Relaxed structures from a DFT study of these cases:
- a (001) superlattice of rock-salt MgO and CaO; 1 and 1 cation planes in turn, stress-free
- rock-salt CaO; stress-free

They can include metastable forms, forms that only their symmetry keeps from distorting, and reference structures, such as a clean host or a free molecule. Many lattices were held, and may come from another functional. Learned potentials proposed many of the starting structures, and made any amorphous part.

A crystal, started in the rock salt structure (CaMgO2), relaxed in PBEsol with the lattice free:
{"group": "P4/mmm", "cell": {"a": 3.212, "c": 4.536}, "sites": [["Ca", "1b", 0, 0, 0.5], ["Mg", "1c", 0.5, 0.5, 0], ["O", "1a", 0, 0, 0], ["O", "1d", 0.5, 0.5, 0.5]]}

A crystal, started in the rock salt structure (CaMgO2), relaxed in r2SCAN+rVV10 with the lattice free:
{"group": "P4/mmm", "cell": {"a": 3.211, "c": 4.534}, "sites": [["Ca", "1b", 0, 0, 0.5], ["Mg", "1c", 0.5, 0.5, 0], ["O", "1a", 0, 0, 0], ["O", "1d", 0.5, 0.5, 0.5]]}

A crystal, started in the rock salt structure (CaMgO2), relaxed in LDA with the lattice free:
{"group": "P4/mmm", "cell": {"a": 3.175, "c": 4.485}, "sites": [["Ca", "1b", 0, 0, 0.5], ["Mg", "1c", 0.5, 0.5, 0], ["O", "1a", 0, 0, 0], ["O", "1d", 0.5, 0.5, 0.5]]}
